Relaxed surfaces of Hf5Pd3 (P63/mcm)

Miller indices refer to the conventional cell with roughly a = 8.1 Å, c = 5.4 Å. A slab's termination, or an adsorbate's site, needn't be the most stable one. Unless it was free, the lattice is the bulk crystal's, which may come from another functional.

A (0001) slab (40 Hf and 24 Pd atoms), relaxed in r2SCAN:
64
Lattice="8.1749 0 0 0 14.1593 0 0 0 25.686" pbc="T T F"
Hf 0.072 9.584 7.487
Hf 4.159 11.655 7.487
Pd 2.453 9.974 8.753
Pd 6.54 11.265 8.753
Hf 0.938 1.571 9.013
Pd 6.573 2.71 9.011
Pd 2.485 4.37 9.011
Hf 5.026 5.508 9.013
Hf 2.19 7.238 9.012
Pd 7.368 7.196 8.952
Hf 5.141 8.792 9.031
Hf 1.054 12.447 9.031
Pd 3.28 14.043 8.952
Hf 6.278 14.001 9.012
Hf 4.046 2.324 9.838
Hf 8.133 4.756 9.838
Hf 0.064 9.464 10.177
Hf 4.152 11.775 10.177
Pd 4.94 0.037 11.494
Hf 7.102 1.792 11.508
Pd 1.57 2.793 11.472
Pd 5.657 4.286 11.472
Hf 3.015 5.288 11.508
Pd 0.853 7.043 11.494
Pd 5.769 9.897 11.548
Pd 1.681 11.342 11.548
Hf 2.022 0.01 11.555
Hf 6.11 7.07 11.555
Hf 3.139 8.8 11.581
Hf 7.227 12.439 11.581
Hf 4.023 2.347 12.747
Hf 8.11 4.733 12.747
Hf 0.064 9.426 12.939
Hf 4.152 11.813 12.939
Hf 0.948 1.72 14.105
Pd 6.494 2.817 14.138
Pd 2.406 4.263 14.138
Hf 5.036 5.359 14.105
Hf 2.065 7.089 14.131
Hf 6.152 14.15 14.131
Pd 7.322 7.116 14.192
Hf 5.16 8.871 14.178
Pd 2.518 9.873 14.214
Pd 6.605 11.366 14.214
Hf 1.073 12.368 14.178
Pd 3.234 14.123 14.192
Hf 4.023 2.384 15.509
Hf 8.11 4.695 15.509
Hf 0.042 9.403 15.848
Hf 4.129 11.836 15.848
Pd 4.894 0.116 16.734
Hf 1.897 0.159 16.674
Hf 7.121 1.713 16.655
Hf 3.034 5.367 16.655
Hf 5.984 6.921 16.674
Pd 0.807 6.963 16.734
Hf 3.149 8.651 16.673
Pd 5.69 9.79 16.675
Pd 1.602 11.449 16.675
Hf 7.237 12.588 16.673
Pd 1.635 2.894 16.934
Pd 5.722 4.185 16.934
Hf 4.016 2.505 18.199
Hf 8.103 4.575 18.199

A (0001) slab (20 Hf and 12 Pd atoms), relaxed in r2SCAN with the first 16 atoms held:
32
Lattice="8.1749 0 0 -4.0874 7.0796 0 0 0 24.3503" pbc="T T F"
Hf 4.087 2.36 10.172
Hf 0 4.72 10.172
Hf 1.987 0 11.507
Pd 4.912 0 11.507
Hf -0.994 1.721 11.507
Pd 1.631 2.826 11.507
Pd -2.456 4.254 11.507
Hf 3.094 5.359 11.507
Hf 4.087 2.36 12.843
Hf 0 4.72 12.843
Pd 3.263 0 14.179
Hf 6.188 0 14.179
Hf 0.994 1.721 14.179
Pd -1.631 2.826 14.179
Pd 2.456 4.254 14.179
Hf -3.094 5.359 14.179
Hf 4.087 2.36 7.503
Hf 0 4.72 7.503
Pd 3.264 0 8.75
Pd -1.632 2.827 8.75
Pd 2.455 4.253 8.75
Hf 6.078 0 9.021
Hf 1.048 1.816 9.021
Hf -3.039 5.264 9.021
Hf 4.087 2.36 15.729
Hf 0 4.72 15.729
Pd 4.96 0 16.63
Pd 1.607 2.784 16.63
Pd -2.48 4.296 16.63
Hf 1.864 0 16.715
Hf -0.932 1.614 16.715
Hf 3.156 5.466 16.715

A (10-12) slab (50 Hf and 30 Pd atoms), relaxed in r2SCAN:
80
Lattice="8.1749 0 0 0 15.1338 0 0 0 26.9932" pbc="T T F"
Pd 6.647 3.671 7.718
Pd 5.615 11.238 7.718
Hf 0.871 2.505 8.127
Hf 0.14 5.832 8.053
Hf 3.216 10.072 8.127
Hf 3.947 13.399 8.053
Hf 6.198 1.128 8.622
Hf 6.064 8.695 8.622
Pd 3.27 1.144 8.724
Hf 3.987 3.756 8.693
Pd 0.817 8.711 8.724
Hf 0.1 11.323 8.693
Pd 5.639 6.044 9.037
Pd 6.623 13.611 9.037
Hf 3.152 7.196 9.173
Hf 0.935 14.762 9.173
Pd 1.682 4.9 9.984
Pd 2.405 12.467 9.984
Hf 7.2 3.802 10.348
Hf 5.063 11.369 10.348
Hf 7.806 6.967 10.578
Hf 4.456 14.534 10.578
Pd 4.914 2.273 10.936
Pd 7.348 9.84 10.936
Hf 2.062 2.314 11.008
Hf 2.026 9.881 11.008
Hf 4.339 5.041 11.269
Hf 7.923 12.608 11.269
Hf 7.262 0.749 11.603
Hf 5 8.316 11.603
Pd 2.399 7.102 11.765
Pd 1.688 14.669 11.765
Pd 6.517 5.963 12.733
Pd 5.745 13.53 12.733
Hf 0.956 4.846 12.86
Hf 3.131 12.413 12.86
Hf 3.863 0.582 13.093
Hf 0.225 8.149 13.093
Pd 3.292 3.301 13.497
Hf 6.141 3.301 13.497
Pd 0.796 10.868 13.497
Hf 6.121 10.868 13.497
Hf 3.863 6.02 13.9
Hf 0.225 13.587 13.9
Hf 0.956 1.756 14.134
Hf 3.131 9.323 14.134
Pd 6.517 0.639 14.26
Pd 5.745 8.206 14.26
Pd 1.688 7.067 15.228
Pd 2.399 14.634 15.228
Hf 7.262 5.853 15.39
Hf 5 13.42 15.39
Hf 4.339 1.561 15.724
Hf 7.923 9.128 15.724
Hf 2.062 4.288 15.985
Hf 2.026 11.855 15.985
Pd 4.914 4.329 16.057
Pd 7.348 11.896 16.057
Hf 4.456 7.202 16.415
Hf 7.806 14.769 16.415
Hf 7.2 2.8 16.645
Hf 5.063 10.367 16.645
Pd 1.682 1.702 17.009
Pd 2.405 9.269 17.009
Hf 0.935 6.974 17.82
Hf 3.152 14.541 17.82
Pd 5.639 0.558 17.956
Pd 6.623 8.125 17.956
Hf 3.987 2.846 18.3
Pd 3.27 5.459 18.269
Hf 0.1 10.413 18.3
Pd 0.817 13.026 18.269
Hf 6.198 5.474 18.371
Hf 6.064 13.041 18.371
Hf 0.14 0.77 18.94
Hf 0.871 4.097 18.866
Hf 3.947 8.337 18.94
Hf 3.216 11.664 18.866
Pd 6.647 2.931 19.276
Pd 5.615 10.498 19.276

A (10-10) slab (20 Hf and 12 Pd atoms), relaxed in r2SCAN:
32
Lattice="5.343 0 0 0 8.1749 0 0 0 27.7312" pbc="T T F"
Pd 1.336 2.555 7.765
Pd 4.007 5.619 7.765
Hf 0 0 7.927
Hf 2.672 0 7.927
Hf 4.007 3.071 8.739
Hf 1.336 5.104 8.739
Pd 4.007 0.795 10.308
Hf 1.336 2.111 10.33
Hf 4.007 6.064 10.33
Pd 1.336 7.38 10.308
Hf 4.007 3.118 12.089
Hf 1.336 5.057 12.089
Hf 0 0 12.639
Hf 2.672 0 12.639
Pd 1.336 2.459 13.186
Pd 4.007 5.716 13.186
Pd 4.007 1.629 14.545
Pd 1.336 6.546 14.545
Hf 0 4.087 15.093
Hf 2.672 4.087 15.093
Hf 1.336 0.97 15.642
Hf 4.007 7.205 15.642
Hf 4.007 1.976 17.401
Pd 1.336 3.292 17.423
Pd 4.007 4.882 17.423
Hf 1.336 6.198 17.401
Hf 1.336 1.017 18.992
Hf 4.007 7.158 18.992
Hf 0 4.087 19.804
Hf 2.672 4.087 19.804
Pd 4.007 1.532 19.966
Pd 1.336 6.643 19.966

A (11-22) slab (50 Hf and 30 Pd atoms), relaxed in r2SCAN:
80
Lattice="9.7661 0 0 0 14.1593 0 0 0 25.279" pbc="T T F"
Pd 6.138 0 7.665
Hf 1.182 1.753 7.89
Hf 1.182 12.406 7.89
Hf 7.527 2.41 8
Hf 2.691 4.769 8.036
Hf 2.691 9.39 8.036
Hf 7.527 11.749 8
Pd 5.622 4.307 8.147
Pd 5.622 9.852 8.147
Pd 8.981 0 8.276
Hf 5.545 7.08 8.425
Hf 0.071 7.08 8.516
Pd 0.13 4.212 8.563
Pd 0.13 9.948 8.563
Hf 4.319 1.724 8.803
Hf 4.319 12.435 8.803
Pd 2.954 7.08 9.574
Hf 7.705 5.261 9.885
Hf 7.705 8.899 9.885
Pd 2.196 2.899 10.124
Pd 2.196 11.26 10.124
Hf 6.651 0 10.287
Hf 9.156 1.996 10.336
Hf 9.156 12.163 10.336
Hf 1.997 0 10.362
Hf 4.284 4.706 10.371
Hf 4.284 9.454 10.371
Pd 6.466 2.775 10.61
Pd 6.466 11.384 10.61
Hf 1.069 5.404 10.969
Hf 1.069 8.755 10.969
Pd 5.782 7.08 11.144
Hf 4.281 1.693 12.087
Hf 4.281 12.466 12.087
Pd 9.408 0 12.156
Pd 8.587 4.206 12.335
Pd 8.587 9.953 12.335
Hf 0.963 2.511 12.639
Hf 5.846 4.669 12.639
Hf 8.297 7.08 12.557
Hf 5.846 9.49 12.639
Hf 0.963 11.648 12.639
Hf 3.395 7.08 12.722
Pd 3.106 4.206 12.944
Pd 3.106 9.953 12.944
Pd 2.284 0 13.123
Hf 7.411 1.693 13.192
Hf 7.411 12.466 13.192
Pd 5.911 7.08 14.135
Hf 0.858 5.404 14.31
Hf 0.858 8.755 14.31
Pd 5.227 2.775 14.669
Pd 5.227 11.384 14.669
Hf 9.695 0 14.917
Hf 2.537 1.996 14.943
Hf 7.409 4.706 14.908
Hf 7.409 9.454 14.908
Hf 2.537 12.163 14.943
Hf 5.042 0 14.992
Pd 9.497 2.899 15.155
Pd 9.497 11.26 15.155
Hf 3.987 5.261 15.394
Hf 3.987 8.899 15.394
Pd 8.739 7.08 15.705
Hf 7.374 1.724 16.476
Hf 7.374 12.435 16.476
Pd 1.797 4.212 16.716
Pd 1.797 9.948 16.716
Hf 1.856 7.08 16.763
Hf 6.148 7.08 16.854
Pd 2.712 0 17.003
Pd 6.07 4.307 17.132
Pd 6.07 9.852 17.132
Hf 9.002 4.769 17.243
Hf 9.002 9.39 17.243
Hf 4.166 2.41 17.279
Hf 4.166 11.749 17.279
Hf 0.745 1.753 17.389
Hf 0.745 12.406 17.389
Pd 5.554 0 17.614

A (10-11) slab (30 Hf and 18 Pd atoms), relaxed in r2SCAN:
48
Lattice="8.1749 0 0 4.0874 8.8696 0 0 0 27.7353" pbc="T T F"
Hf 9.058 6.701 7.978
Pd 1.637 1.469 8.197
Pd 3.172 5.057 8.263
Hf 4.122 7.456 8.354
Hf 4.076 2.442 8.764
Hf 6.494 5.459 8.805
Pd 5.636 0.217 8.956
Hf 9.232 3.995 9.578
Hf 7.017 8.465 9.706
Hf 8.036 0.913 10.055
Pd 6.47 3.218 10.203
Hf 4.153 4.658 10.725
Hf 10.072 7.109 10.807
Pd 4.903 7.293 10.934
Pd 2.521 2.219 11.176
Hf 5.034 1.312 11.696
Hf 7.203 5.829 11.803
Pd 9.849 4.762 12.195
Hf 8.105 2.543 12.378
Pd 11.443 8.797 12.759
Hf 6.184 8.866 12.864
Pd 5.722 3.848 13.192
Hf 3.903 6.036 13.243
Hf 3.122 2.891 13.848
Hf 9.14 7.552 13.888
Hf 8.359 4.407 14.492
Pd 6.54 6.594 14.543
Hf 6.078 1.576 14.871
Pd 0.819 1.645 14.976
Hf 4.158 7.899 15.357
Pd 10.588 5.68 15.54
Hf 5.059 4.613 15.933
Hf 3.141 0.261 16.039
Pd 9.742 8.224 16.559
Pd 7.359 3.149 16.802
Hf 2.191 3.333 16.929
Hf 8.11 5.784 17.011
Pd 5.793 7.224 17.532
Hf 8.314 0.659 17.681
Hf 5.245 1.977 18.029
Hf 3.031 6.447 18.158
Pd 2.539 1.356 18.78
Hf 5.768 4.983 18.931
Hf 8.186 8 18.971
Hf 8.141 2.986 19.382
Pd 6.538 0.103 19.538
Pd 9.091 5.385 19.472
Hf 3.204 3.741 19.758

A (11-21) slab (40 Hf and 24 Pd atoms), relaxed in r2SCAN with the first 23 atoms held:
64
Lattice="9.7661 0 0 -0.4983 9.7534 0 0 0 27.1516" pbc="T T F"
Pd 4.521 4.758 11.356
Hf 7.308 4.265 11.513
Hf 3.886 7.516 11.513
Pd 6.673 7.023 11.67
Pd 7.267 1.473 11.997
Pd 1.1 7.333 11.997
Hf 8.669 9.123 12.28
Hf 2.526 0.16 13.114
Hf 0.031 2.531 13.114
Hf 8.769 5.803 13.136
Hf 5.348 9.054 13.136
Hf 4.819 2.573 13.159
Hf 2.324 4.944 13.159
Hf 5.449 5.734 13.993
Pd 7.349 3.631 14.275
Pd 3.252 7.524 14.275
Pd 7.444 7.834 14.603
Hf 7.308 0.839 14.76
Hf 0.465 7.341 14.76
Pd 0.328 0.346 14.916
Pd 4.521 0.656 15.244
Pd 0.424 4.549 15.244
Hf 2.324 2.446 15.526
Hf 8.786 9.246 7.975
Pd 7.341 1.406 8.053
Pd 1.029 7.404 8.053
Hf 4.196 0.94 8.231
Hf 0.725 4.238 8.231
Pd 1.455 1.532 8.276
Pd 3.492 3.675 8.421
Pd 7.953 4.34 8.882
Pd 3.929 8.164 8.882
Hf 5.868 6.175 9.184
Hf 5.759 2.831 9.688
Hf 2.533 5.896 9.688
Hf 8.961 6.819 9.906
Hf 6.353 9.297 9.906
Hf 9.156 1.888 10.026
Hf 1.419 9.24 10.026
Hf 2.549 2.682 10.714
Pd 4.453 0.652 11.009
Pd 0.423 4.48 11.009
Hf 5.406 3.187 16.341
Hf 2.907 5.562 16.341
Hf 7.803 5.57 16.317
Hf 5.165 8.077 16.317
Hf 8.851 2.423 16.39
Hf 1.969 8.963 16.39
Hf 8.26 8.693 17.109
Pd 6.545 0.814 17.485
Pd 0.479 6.578 17.485
Pd 1.118 1.176 17.886
Pd 3.238 3.408 18.158
Hf 3.923 0.774 18.251
Hf 0.573 3.958 18.251
Hf 5.473 5.76 18.348
Pd 7.641 3.781 18.619
Pd 3.386 7.824 18.619
Hf 8.459 1.233 19.199
Hf 0.8 8.511 19.199
Hf 8.193 6.303 19.383
Hf 5.877 8.504 19.383
Hf 5.424 2.955 19.562
Hf 2.674 5.568 19.562

A (21-31) slab (50 Hf and 30 Pd atoms), relaxed in r2SCAN:
80
Lattice="9.7661 0 0 2.4249 13.234 0 0 0 26.2492" pbc="T T F"
Pd 7.475 11.879 7.677
Hf 6.373 2.488 7.851
Hf 9.561 2.179 8.062
Hf 4.261 7.626 8.087
Pd 7.069 7.689 8.317
Hf 7.653 4.943 8.426
Pd 1.032 5.017 8.43
Hf 9.168 9.791 8.446
Hf 9.927 12.917 8.431
Pd 4.914 5.025 8.477
Hf 4.588 13.193 8.539
Hf 2.911 3.089 8.634
Pd 1.651 8.04 8.578
Hf 5.711 10.043 8.709
Hf 2.554 10.683 8.939
Pd 4.605 1.083 9.04
Hf 9.226 6.78 9.814
Pd 7.926 2.574 10.067
Hf 2.908 5.99 10.279
Hf 7.208 11.818 10.319
Pd 3.894 8.894 10.627
Hf 9.62 0.406 10.684
Hf 6.001 7.064 10.747
Pd 10.03 11.41 10.678
Hf 10.361 3.721 10.78
Hf 5.388 3.781 10.776
Pd 4.496 11.787 10.844
Pd 7.934 9.223 10.874
Hf 10.742 8.677 11.115
Hf 6.293 0.734 11.288
Hf 3.027 1.46 11.388
Pd 7.84 5.024 11.474
Pd 10.729 6.267 12.317
Hf 2.467 10.607 12.369
Hf 5.719 9.873 12.568
Hf 7.936 2.318 12.857
Pd 6.647 12.687 12.982
Pd 0.992 2.261 13.141
Hf 2.897 4.281 13.139
Hf 3.492 7.542 13.149
Hf 8.2 7.573 13.1
Hf 8.796 10.834 13.11
Pd 10.701 12.854 13.108
Pd 5.046 2.428 13.267
Hf 3.757 12.797 13.392
Hf 5.974 5.242 13.681
Hf 9.225 4.507 13.88
Pd 10.73 8.848 13.932
Pd 3.852 10.091 14.776
Hf 6.241 0.421 14.861
Hf 2.975 1.147 14.962
Hf 10.717 6.438 15.134
Pd 7.197 3.327 15.406
Pd 3.758 5.892 15.376
Hf 5.691 8.051 15.502
Hf 6.305 11.334 15.474
Hf 11.098 11.394 15.469
Hf 9.414 1.475 15.565
Pd 1.663 3.705 15.572
Pd 7.799 6.221 15.622
Hf 4.485 3.297 15.931
Hf 8.784 9.124 15.97
Pd 3.767 12.541 16.182
Hf 2.467 8.335 16.435
Pd 4.662 0.798 17.209
Hf 9.138 4.432 17.31
Hf 5.982 5.072 17.54
Hf 8.782 12.026 17.615
Hf 7.104 1.922 17.711
Pd 10.042 7.075 17.671
Hf 1.766 2.197 17.818
Hf 2.525 5.323 17.803
Pd 6.779 10.09 17.772
Pd 10.661 10.097 17.819
Hf 4.04 10.171 17.823
Pd 4.624 7.426 17.932
Hf 7.431 7.489 18.162
Hf 11.898 12.936 18.187
Hf 5.319 12.627 18.398
Pd 4.218 3.236 18.572

A (21-30) slab (40 Hf and 24 Pd atoms), relaxed in r2SCAN:
64
Lattice="5.343 0 0 0 21.6287 0 0 0 24.6469" pbc="T T F"
Pd 4.007 0.628 7.742
Hf 4.007 10.12 7.753
Pd 4.007 17.763 7.928
Hf 2.676 3.082 7.976
Hf 5.338 3.082 7.976
Pd 1.336 11.062 7.995
Hf 4.007 15.203 8.187
Hf 4.007 6.09 8.314
Pd 4.007 12.678 8.56
Pd 1.336 5.457 8.721
Hf 1.336 16.948 8.736
Hf 0.011 20.045 8.782
Hf 2.66 20.045 8.782
Hf 1.336 8.262 8.883
Pd 1.336 0.877 9.098
Hf 1.336 13.819 9.17
Pd 4.007 8.385 9.775
Hf 4.007 1.094 10.348
Pd 4.007 3.824 10.261
Hf 0.002 10.978 10.398
Hf 2.669 10.978 10.398
Hf 4.007 17.38 10.599
Pd 1.336 18.548 10.942
Hf 1.336 2.985 11.027
Hf 0.003 6.101 11.198
Hf 2.668 6.101 11.198
Hf 4.007 14.062 11.156
Pd 4.007 20.072 11.325
Pd 1.336 8.664 11.516
Hf 1.336 21.27 11.663
Pd 1.336 13.036 11.86
Hf 1.336 15.887 11.973
Hf 4.007 8.831 12.674
Pd 4.007 11.683 12.787
Hf 4.007 3.449 12.984
Pd 4.007 16.054 13.131
Pd 1.336 4.646 13.322
Hf 2.675 18.618 13.449
Hf 5.34 18.618 13.449
Hf 1.336 10.657 13.491
Hf 4.007 0.105 13.62
Pd 4.007 6.17 13.705
Hf 1.336 7.339 14.048
Hf 2.674 13.74 14.249
Hf 5.341 13.74 14.249
Hf 1.336 1.996 14.299
Pd 1.336 20.895 14.386
Pd 1.336 16.333 14.872
Pd 4.007 2.213 15.548
Hf 4.007 10.899 15.477
Hf 4.007 16.456 15.764
Hf 2.683 4.673 15.865
Hf 5.332 4.673 15.865
Hf 4.007 7.77 15.911
Pd 4.007 19.262 15.926
Pd 1.336 12.04 16.087
Hf 1.336 18.628 16.333
Hf 1.336 9.516 16.46
Hf 0.005 0.007 16.671
Hf 2.667 0.007 16.671
Pd 1.336 6.956 16.718
Pd 4.007 13.656 16.652
Pd 1.336 2.462 16.905
Hf 1.336 14.598 16.894
